Relaxed structures: amorphous Ge0.5Nb0.5O1.93N0.21 on 4H-SiC

The learned potential PET-MAD made the insulator by melting and quenching. DFT then relaxed each cell, the stacks only partly.

A periodic stack with two interfaces, and hydrogen caps where the channel is cut (C120Ge16H24N8Nb16O72Si120), relaxed in r2SCAN:
376
Lattice="9.2284 5.328 0 -9.2284 5.328 0 0 0 47.1998" pbc="T T T"
Si 0.01 0.022 0.006
Si 1.555 2.699 0.016
Si -6.136 5.342 0.038
Si -3.064 5.328 0.023
Si 3.084 5.329 0.029
Si 6.163 5.329 -0.004
Si -1.53 8.005 0.013
Si 4.634 2.68 0.077
Si 1.546 7.991 0.096
C -3.08 1.803 0.509
C 0.02 1.788 0.628
C 3.082 1.786 0.631
C -4.609 4.442 0.637
C -1.517 4.436 0.556
C -7.681 4.462 0.62
C 4.63 4.458 0.644
C 7.708 4.459 0.635
C -0.004 7.108 0.618
C 3.091 7.103 0.646
C 1.557 4.45 0.678
C -3.055 7.101 0.67
Si -3.079 1.782 2.474
Si 0.002 1.779 2.513
Si 3.076 1.777 2.525
Si -7.689 4.448 2.522
Si -4.614 4.436 2.518
Si -1.532 4.437 2.489
Si 1.541 4.441 2.532
Si 4.617 4.442 2.526
Si 7.694 4.443 2.517
Si -3.07 7.101 2.532
Si -0.005 7.099 2.515
Si 3.083 7.101 2.523
C -1.538 0.888 3.142
C 1.538 0.888 3.142
C -6.152 3.552 3.142
C -3.076 3.552 3.142
C 0 3.552 3.142
C 3.076 3.552 3.142
C 6.152 3.552 3.142
C -4.614 6.216 3.142
C -1.538 6.216 3.142
C 1.538 6.216 3.142
C 4.614 6.216 3.142
C 0 8.88 3.142
Si -1.538 0.888 5.036
Si 1.538 0.888 5.036
Si -6.152 3.552 5.036
Si -3.076 3.552 5.036
Si 0 3.552 5.036
Si 3.076 3.552 5.036
Si 6.152 3.552 5.036
Si -4.614 6.216 5.036
Si -1.538 6.216 5.036
Si 1.538 6.216 5.036
Si 4.614 6.216 5.036
Si 0 8.88 5.036
C -3.076 1.776 5.666
C 0 1.776 5.666
C 3.076 1.776 5.666
C -7.69 4.44 5.666
C -4.614 4.44 5.666
C -1.538 4.44 5.666
C 1.538 4.44 5.666
C 4.614 4.44 5.666
C 7.69 4.44 5.666
C -3.076 7.104 5.666
C 0 7.104 5.666
C 3.076 7.104 5.666
Si -3.076 1.776 7.554
Si 0 1.776 7.554
Si 3.076 1.776 7.554
Si -7.69 4.44 7.554
Si -4.614 4.44 7.554
Si -1.538 4.44 7.554
Si 1.538 4.44 7.554
Si 4.614 4.44 7.554
Si 7.69 4.44 7.554
Si -3.076 7.104 7.554
Si 0 7.104 7.554
Si 3.076 7.104 7.554
C 0 0 8.178
C -4.614 2.664 8.178
C -1.538 2.664 8.178
C 1.538 2.664 8.178
C 4.614 2.664 8.178
C -6.152 5.328 8.178
C -3.076 5.328 8.178
C 0 5.328 8.178
C 3.076 5.328 8.178
C 6.152 5.328 8.178
C -1.538 7.992 8.178
C 1.538 7.992 8.178
Si 0 0 10.071
Si -4.614 2.664 10.071
Si -1.538 2.664 10.071
Si 1.538 2.664 10.071
Si 4.614 2.664 10.071
Si -6.152 5.328 10.071
Si -3.076 5.328 10.071
Si 0 5.328 10.071
Si 3.076 5.328 10.071
Si 6.152 5.328 10.071
Si -1.538 7.992 10.071
Si 1.538 7.992 10.071
C -3.076 1.776 10.702
C 0 1.776 10.702
C 3.076 1.776 10.702
C -7.69 4.44 10.702
C -4.614 4.44 10.702
C -1.538 4.44 10.702
C 1.538 4.44 10.702
C 4.614 4.44 10.702
C 7.69 4.44 10.702
C -3.076 7.104 10.702
C 0 7.104 10.702
C 3.076 7.104 10.702
H -3.076 1.776 11.772
H 0 1.776 11.772
H 3.076 1.776 11.772
H -7.69 4.44 11.772
H -4.614 4.44 11.772
H -1.538 4.44 11.772
H 1.538 4.44 11.772
H 4.614 4.44 11.772
H 7.69 4.44 11.772
H -3.076 7.104 11.772
H 0 7.104 11.772
H 3.076 7.104 11.772
H -3.076 1.776 15.632
H 0 1.776 15.632
H 3.076 1.776 15.632
H -7.69 4.44 15.632
H -4.614 4.44 15.632
H -1.538 4.44 15.632
H 1.538 4.44 15.632
H 4.614 4.44 15.632
H 7.69 4.44 15.632
H -3.076 7.104 15.632
H 0 7.104 15.632
H 3.076 7.104 15.632
C -3.076 1.776 16.702
C 0 1.776 16.702
C 3.076 1.776 16.702
C -7.69 4.44 16.702
C -4.614 4.44 16.702
C -1.538 4.44 16.702
C 1.538 4.44 16.702
C 4.614 4.44 16.702
C 7.69 4.44 16.702
C -3.076 7.104 16.702
C 0 7.104 16.702
C 3.076 7.104 16.702
Si 0 0 17.333
Si -4.614 2.664 17.333
Si -1.538 2.664 17.333
Si 1.538 2.664 17.333
Si 4.614 2.664 17.333
Si -6.152 5.328 17.333
Si -3.076 5.328 17.333
Si 0 5.328 17.333
Si 3.076 5.328 17.333
Si 6.152 5.328 17.333
Si -1.538 7.992 17.333
Si 1.538 7.992 17.333
C 0 0 19.227
C -4.614 2.664 19.227
C -1.538 2.664 19.227
C 1.538 2.664 19.227
C 4.614 2.664 19.227
C -6.152 5.328 19.227
C -3.076 5.328 19.227
C 0 5.328 19.227
C 3.076 5.328 19.227
C 6.152 5.328 19.227
C -1.538 7.992 19.227
C 1.538 7.992 19.227
Si -3.076 1.776 19.85
Si 0 1.776 19.85
Si 3.076 1.776 19.85
Si -7.69 4.44 19.85
Si -4.614 4.44 19.85
Si -1.538 4.44 19.85
Si 1.538 4.44 19.85
Si 4.614 4.44 19.85
Si 7.69 4.44 19.85
Si -3.076 7.104 19.85
Si 0 7.104 19.85
Si 3.076 7.104 19.85
C -3.076 1.776 21.738
C 0 1.776 21.738
C 3.076 1.776 21.738
C -7.69 4.44 21.738
C -4.614 4.44 21.738
C -1.538 4.44 21.738
C 1.538 4.44 21.738
C 4.614 4.44 21.738
C 7.69 4.44 21.738
C -3.076 7.104 21.738
C 0 7.104 21.738
C 3.076 7.104 21.738
Si -1.538 0.888 22.369
Si 1.538 0.888 22.369
Si -6.152 3.552 22.369
Si -3.076 3.552 22.369
Si 0 3.552 22.369
Si 3.076 3.552 22.369
Si 6.152 3.552 22.369
Si -4.614 6.216 22.369
Si -1.538 6.216 22.369
Si 1.538 6.216 22.369
Si 4.614 6.216 22.369
Si 0 8.88 22.369
C -1.538 0.888 24.262
C 1.538 0.888 24.262
C -6.152 3.552 24.262
C -3.076 3.552 24.262
C 0 3.552 24.262
C 3.076 3.552 24.262
C 6.152 3.552 24.262
C -4.614 6.216 24.262
C -1.538 6.216 24.262
C 1.538 6.216 24.262
C 4.614 6.216 24.262
C 0 8.88 24.262
Si 0 1.766 24.894
Si 3.07 1.772 24.886
Si -7.687 4.441 24.899
Si -4.615 4.437 24.876
Si -1.543 4.441 24.903
Si 1.536 4.436 24.897
Si 4.61 4.444 24.857
Si 7.683 4.44 24.907
Si -3.067 7.104 24.855
Si -0.003 7.094 24.917
Si 3.073 7.099 24.908
Si 6.144 7.103 24.912
C -4.623 4.435 26.729
C 4.59 4.445 26.7
C -3.059 7.105 26.695
C -0.009 1.74 26.779
C -1.565 4.434 26.795
C 1.525 4.42 26.785
C 7.663 4.438 26.811
C -6.163 7.094 26.785
C -0.015 7.076 26.843
C 3.058 7.086 26.822
C 6.118 7.1 26.833
C 1.542 9.764 26.796
Si -4.583 7.999 27.257
Si -1.553 2.645 27.372
Si 1.52 2.641 27.399
Si -4.648 2.699 27.431
Si -6.122 5.32 27.393
Si 3.063 5.288 27.396
Si 6.089 5.308 27.424
Si -3.113 5.355 27.373
Si -1.572 7.979 27.408
Si 1.523 7.983 27.408
Si -0.014 10.62 27.431
Si -0.017 5.271 27.465
N -4.513 8.024 28.95
O -1.399 2.614 28.997
O 5.813 5.196 29.036
O -3.301 5.575 28.952
O -1.538 8.015 29.043
O 1.372 2.638 29.053
O -4.747 2.846 29.054
O 0.011 4.994 29.085
O 3.137 5.11 29.053
O -5.959 5.32 29.062
O 1.549 8.092 29.066
O 0.009 10.503 29.085
Nb -0.06 3.317 30.14
Nb 4.462 4.257 30.126
Ge 0.657 9.246 30.125
Nb -4.568 6.511 30.233
Ge -5.742 3.694 30.257
Ge -1.936 8.004 30.758
O -1.661 4.226 31.024
O 3.817 2.609 31.144
O -7.199 4.378 31.067
O 6.241 4.033 31.285
O -4.613 4.684 31.276
N -2.912 6.633 31.346
O 3.45 7.536 31.292
O -0.355 8.469 31.328
O -0.464 1.876 31.429
O 0.86 4.126 31.845
O 4.096 5.048 32.005
Nb -2.796 4.825 32.232
Ge -1.425 1.885 32.863
Nb 3.362 6.733 32.904
O -2.863 2.879 32.967
Nb 5.722 4.596 33.23
O 7.368 5.559 33.251
O 1.612 6.308 33.399
N -1.234 5.35 33.478
Nb 0.636 4.659 33.552
O -3.678 8.038 33.614
O 4.779 6.076 34.018
O 3.573 8.337 34.004
O -0.357 2.654 34.133
O -3.794 5.076 34.31
O 2.166 3.904 34.556
Ge -1.991 5.346 35.135
Nb -4.511 3.575 35.342
N 5.951 4.35 35.373
Ge -3.654 7.93 35.39
O -0.272 4.742 35.784
O -2.513 3.779 35.911
O -2.443 6.809 36.014
Nb -0.616 2.818 36.103
Ge 2.6 3.217 36.083
O -5.238 7.492 36.053
O -1.589 1.237 36.168
O 4.969 7.226 36.242
Ge 6.036 5.82 36.322
O 1.153 2.372 36.632
O -5.684 4.139 36.727
O 2.969 4.453 37.276
O 2.124 7.073 37.837
O 5.965 5.538 38.068
Ge 2.961 8.603 38.145
O -1.097 3.188 38.16
Ge 2.351 5.476 38.516
O -7.501 4.355 38.793
O -4.846 2.893 39.128
O 0.908 4.881 39.326
O -0.996 8.488 39.382
Nb 5.142 6.458 39.452
Nb -0.763 4.126 39.627
O -1.914 5.64 39.632
O 3.546 5.465 39.81
Ge 0.498 9.22 39.966
Ge -1.93 7.296 40.304
O -3.535 7.901 40.538
N 6.34 6.334 40.784
O 1.367 7.881 40.761
O -0.755 2.837 41.007
N -8.985 5.388 41.035
O -6.215 6.948 41.23
Ge -1.268 1.136 41.459
O -1.036 6.98 41.782
Nb -7.404 5.963 42.148
Nb 4.6 2.668 42.195
Nb 0.779 7.033 42.372
O 0.997 5.18 42.81
O 3.387 3.723 42.92
O -6.448 4.592 42.949
O -3.098 8.757 43.147
O -1.562 0.992 43.198
O -4.499 6.371 43.21
O 2.838 7.071 43.161
O 0.926 1.726 43.377
O 0.712 8.439 43.479
Nb 2.759 8.453 44.284
Ge -0.479 1.393 44.5
Nb 1.639 4.508 44.531
Ge -4.557 6.256 44.936
Ge -3.043 8.889 44.864
O 0.038 0.092 45.547
O -1.327 2.574 45.478
N 0.307 5.248 45.474
O 6.175 5.185 45.547
O -6.016 5.392 45.548
N -4.502 7.965 45.543
O 4.274 8.145 45.486
O 1.573 2.797 45.572
O -3.195 5.346 45.572
O 3.068 5.259 45.581
O -1.629 8.086 45.571
O 1.596 8.029 45.684
Si -4.662 2.695 47.122
Si -1.491 2.659 47.131
Si 0.047 5.333 47.164

A periodic stack with two interfaces, and hydrogen caps where the channel is cut (C120Ge16H24N8Nb16O72Si120), relaxed in r2SCAN:
376
Lattice="9.2284 5.328 0 -9.2284 5.328 0 0 0 46.5507" pbc="T T T"
Si -4.646 2.693 0.025
Si -1.573 2.683 -0.004
Si 3.055 5.32 0.014
Si 6.13 5.354 0.017
Si -4.632 7.981 0.042
Si -1.591 8.033 0.034
Si 1.555 2.708 0.061
Si 0.009 5.339 0.068
C -4.613 4.49 0.546
C -0.007 1.805 0.577
C 4.609 4.444 0.612
C -7.696 4.454 0.577
C -1.551 4.456 0.601
C 7.686 4.48 0.61
C -0.043 7.127 0.631
C 3.043 7.119 0.596
C -3.101 1.799 0.663
C 3.057 1.798 0.681
C 1.531 4.455 0.695
C -3.09 7.121 0.657
Si -3.08 1.779 2.528
Si -0.001 1.78 2.504
Si 3.073 1.778 2.538
Si -7.69 4.441 2.494
Si -1.545 4.441 2.506
Si 1.539 4.44 2.547
Si 4.614 4.44 2.512
Si 7.691 4.447 2.512
Si -4.611 4.453 2.485
Si -3.078 7.102 2.526
Si -0.008 7.109 2.518
Si 3.069 7.105 2.503
C -1.538 0.888 3.142
C 1.538 0.888 3.142
C -6.152 3.552 3.142
C -3.076 3.552 3.142
C 0 3.552 3.142
C 3.076 3.552 3.142
C 6.152 3.552 3.142
C -4.614 6.216 3.142
C -1.538 6.216 3.142
C 1.538 6.216 3.142
C 4.614 6.216 3.142
C 0 8.88 3.142
Si -1.538 0.888 5.036
Si 1.538 0.888 5.036
Si -6.152 3.552 5.036
Si -3.076 3.552 5.036
Si 0 3.552 5.036
Si 3.076 3.552 5.036
Si 6.152 3.552 5.036
Si -4.614 6.216 5.036
Si -1.538 6.216 5.036
Si 1.538 6.216 5.036
Si 4.614 6.216 5.036
Si 0 8.88 5.036
C -3.076 1.776 5.666
C 0 1.776 5.666
C 3.076 1.776 5.666
C -7.69 4.44 5.666
C -4.614 4.44 5.666
C -1.538 4.44 5.666
C 1.538 4.44 5.666
C 4.614 4.44 5.666
C 7.69 4.44 5.666
C -3.076 7.104 5.666
C 0 7.104 5.666
C 3.076 7.104 5.666
Si -3.076 1.776 7.554
Si 0 1.776 7.554
Si 3.076 1.776 7.554
Si -7.69 4.44 7.554
Si -4.614 4.44 7.554
Si -1.538 4.44 7.554
Si 1.538 4.44 7.554
Si 4.614 4.44 7.554
Si 7.69 4.44 7.554
Si -3.076 7.104 7.554
Si 0 7.104 7.554
Si 3.076 7.104 7.554
C 0 0 8.178
C -4.614 2.664 8.178
C -1.538 2.664 8.178
C 1.538 2.664 8.178
C 4.614 2.664 8.178
C -6.152 5.328 8.178
C -3.076 5.328 8.178
C 0 5.328 8.178
C 3.076 5.328 8.178
C 6.152 5.328 8.178
C -1.538 7.992 8.178
C 1.538 7.992 8.178
Si 0 0 10.071
Si -4.614 2.664 10.071
Si -1.538 2.664 10.071
Si 1.538 2.664 10.071
Si 4.614 2.664 10.071
Si -6.152 5.328 10.071
Si -3.076 5.328 10.071
Si 0 5.328 10.071
Si 3.076 5.328 10.071
Si 6.152 5.328 10.071
Si -1.538 7.992 10.071
Si 1.538 7.992 10.071
C -3.076 1.776 10.702
C 0 1.776 10.702
C 3.076 1.776 10.702
C -7.69 4.44 10.702
C -4.614 4.44 10.702
C -1.538 4.44 10.702
C 1.538 4.44 10.702
C 4.614 4.44 10.702
C 7.69 4.44 10.702
C -3.076 7.104 10.702
C 0 7.104 10.702
C 3.076 7.104 10.702
H -3.076 1.776 11.772
H 0 1.776 11.772
H 3.076 1.776 11.772
H -7.69 4.44 11.772
H -4.614 4.44 11.772
H -1.538 4.44 11.772
H 1.538 4.44 11.772
H 4.614 4.44 11.772
H 7.69 4.44 11.772
H -3.076 7.104 11.772
H 0 7.104 11.772
H 3.076 7.104 11.772
H -3.076 1.776 15.632
H 0 1.776 15.632
H 3.076 1.776 15.632
H -7.69 4.44 15.632
H -4.614 4.44 15.632
H -1.538 4.44 15.632
H 1.538 4.44 15.632
H 4.614 4.44 15.632
H 7.69 4.44 15.632
H -3.076 7.104 15.632
H 0 7.104 15.632
H 3.076 7.104 15.632
C -3.076 1.776 16.702
C 0 1.776 16.702
C 3.076 1.776 16.702
C -7.69 4.44 16.702
C -4.614 4.44 16.702
C -1.538 4.44 16.702
C 1.538 4.44 16.702
C 4.614 4.44 16.702
C 7.69 4.44 16.702
C -3.076 7.104 16.702
C 0 7.104 16.702
C 3.076 7.104 16.702
Si 0 0 17.333
Si -4.614 2.664 17.333
Si -1.538 2.664 17.333
Si 1.538 2.664 17.333
Si 4.614 2.664 17.333
Si -6.152 5.328 17.333
Si -3.076 5.328 17.333
Si 0 5.328 17.333
Si 3.076 5.328 17.333
Si 6.152 5.328 17.333
Si -1.538 7.992 17.333
Si 1.538 7.992 17.333
C 0 0 19.227
C -4.614 2.664 19.227
C -1.538 2.664 19.227
C 1.538 2.664 19.227
C 4.614 2.664 19.227
C -6.152 5.328 19.227
C -3.076 5.328 19.227
C 0 5.328 19.227
C 3.076 5.328 19.227
C 6.152 5.328 19.227
C -1.538 7.992 19.227
C 1.538 7.992 19.227
Si -3.076 1.776 19.85
Si 0 1.776 19.85
Si 3.076 1.776 19.85
Si -7.69 4.44 19.85
Si -4.614 4.44 19.85
Si -1.538 4.44 19.85
Si 1.538 4.44 19.85
Si 4.614 4.44 19.85
Si 7.69 4.44 19.85
Si -3.076 7.104 19.85
Si 0 7.104 19.85
Si 3.076 7.104 19.85
C -3.076 1.776 21.738
C 0 1.776 21.738
C 3.076 1.776 21.738
C -7.69 4.44 21.738
C -4.614 4.44 21.738
C -1.538 4.44 21.738
C 1.538 4.44 21.738
C 4.614 4.44 21.738
C 7.69 4.44 21.738
C -3.076 7.104 21.738
C 0 7.104 21.738
C 3.076 7.104 21.738
Si -1.538 0.888 22.369
Si 1.538 0.888 22.369
Si -6.152 3.552 22.369
Si -3.076 3.552 22.369
Si 0 3.552 22.369
Si 3.076 3.552 22.369
Si 6.152 3.552 22.369
Si -4.614 6.216 22.369
Si -1.538 6.216 22.369
Si 1.538 6.216 22.369
Si 4.614 6.216 22.369
Si 0 8.88 22.369
C -1.538 0.888 24.262
C 1.538 0.888 24.262
C -6.152 3.552 24.262
C -3.076 3.552 24.262
C 0 3.552 24.262
C 3.076 3.552 24.262
C 6.152 3.552 24.262
C -4.614 6.216 24.262
C -1.538 6.216 24.262
C 1.538 6.216 24.262
C 4.614 6.216 24.262
C 0 8.88 24.262
Si 0.003 1.772 24.887
Si -4.612 4.427 24.939
Si -1.532 4.438 24.881
Si 1.539 4.438 24.868
Si 4.62 4.44 24.899
Si -6.151 7.103 24.852
Si -3.063 7.096 24.913
Si -0.004 7.097 24.902
Si 3.077 7.1 24.896
Si 6.15 7.1 24.907
Si -1.533 9.76 24.887
Si 1.535 9.761 24.894
C -1.512 4.415 26.738
C 1.551 4.421 26.728
C -6.139 7.095 26.692
C 0.021 1.758 26.773
C 4.64 4.428 26.809
C -3.042 7.071 26.829
C 0.005 7.066 26.802
C 3.076 7.072 26.787
C 6.156 7.079 26.811
C -1.511 9.74 26.751
C 1.539 9.735 26.785
C -4.611 4.398 26.909
Si 1.566 2.655 27.333
Si -4.606 7.953 27.328
Si -1.518 2.648 27.37
Si -6.183 5.346 27.378
Si 0.025 5.276 27.391
Si 3.068 5.288 27.381
Si 6.21 5.296 27.413
Si 1.535 7.955 27.392
Si 0.013 10.645 27.403
Si -3.013 5.274 27.464
Si 4.601 7.897 27.497
Si -1.499 7.981 27.467
O -6.427 5.66 28.949
O -1.485 2.736 28.989
O 1.699 2.766 28.978
O 0.102 5.124 29.047
O 2.923 5.25 29.024
O 6.44 5.251 29.044
O 9.155 5.348 29.039
O -4.702 7.849 28.959
O 1.494 7.897 29.034
O -2.763 5.145 29.069
O 4.499 7.535 29.148
N -1.372 8.177 29.215
Ge 1.539 4.271 30.13
Nb -1.397 9.746 30.101
Nb -5.844 7.027 30.19
Nb -1.606 4.107 30.331
Nb 3.805 6.535 30.644
O 4.634 4.899 30.874
Nb 1.062 7.802 30.89
O 0.066 3.9 31.128
O -5.232 5.385 31.062
O 1.98 5.842 31.08
O 2.574 3.109 31.153
O -2.559 2.807 31.373
O -4.208 7.516 31.419
O 2.808 8.085 31.425
O 0.327 9.429 31.447
O -2.314 5.4 31.681
O 7.001 4.068 31.97
Ge 5.276 3.783 32.055
O -0.124 7.147 32.321
Nb -3.979 5.703 32.413
N 4.819 6.698 32.732
Ge -3.19 2.666 33.004
O -5.955 6.238 33.343
O -4.037 4.127 33.451
N 4.309 3.909 33.591
Nb -0.282 8.564 33.599
O 8.714 5.179 33.911
O -3.578 6.918 33.947
Ge 4.509 5.635 34.141
N -1.771 2.575 34.286
Nb 3.642 2.216 34.45
N 1.074 8.001 34.681
Ge 7.628 6.136 34.826
O -1.615 8.083 34.989
O 5.989 5.608 35.134
O 1.893 2.461 35.171
Ge -1.117 4.018 35.249
O 3.225 5.889 35.305
N 0.542 4.974 35.407
O -2.402 5.145 35.461
Ge 1.599 6.531 35.538
Nb -2.823 6.971 35.819
O -4.709 7.029 36.127
Ge 1.271 3.586 36.329
O 8.217 5.858 36.528
O -0.463 3.099 36.733
O 1.825 6.734 37.329
O -3.166 8.615 37.325
O -2.88 2.63 37.549
O -1.729 6.387 37.549
O 2.299 3.408 37.703
Nb -1.327 1.555 37.99
O 4.34 5.317 38.46
Ge 2.999 6.478 38.584
O 0.258 1.803 38.895
Nb 5.666 4.014 38.881
Ge -3.741 3.19 38.98
O 3.851 7.979 39.045
O 7.069 5.399 39.138
Nb 2.183 2.227 39.269
O -3.561 4.906 39.265
Nb -2.094 6.129 39.283
O -6.506 5.947 39.511
O -2.447 7.84 39.81
O 4.248 2.902 39.978
O 2.041 5.995 39.954
O -2.511 2.452 40.06
O -0.689 5.332 40.242
O 1.699 3.367 40.667
Nb 0.954 5.003 41.2
Nb 6.787 6.186 41.203
O 5.711 4.545 41.273
Ge 4.788 3.075 41.696
N -0.807 0.637 41.933
O -3.495 7.125 42.477
O 0.925 9.012 42.485
O 5.858 7.095 42.575
N 1.763 6.109 42.69
O -7.151 6.457 42.715
O 3.466 3.262 42.8
O 0.546 3.906 42.764
O -0.856 6.878 42.879
Nb -8.615 5.412 43.086
Ge 0.787 7.457 43.326
Ge -2.346 6.925 43.823
Ge 3.084 1.941 44.034
Ge 1.503 4.757 43.996
Ge 6.044 7.138 44.285
O -2.868 5.558 44.821
O 0.002 0.078 44.861
O -4.57 2.644 44.932
O -1.734 2.605 44.897
O 1.734 2.833 44.927
O 2.957 5.187 44.945
O 6.102 5.5 44.92
O -6.263 5.635 44.889
O 1.342 8.011 44.898
O 0.146 5.325 45.001
O -4.673 7.782 44.966
O -1.78 8.155 44.952
Si -0.004 0.025 46.525
Si -6.169 5.391 46.516
Si -3.046 5.392 46.476
Si 1.483 7.993 46.524
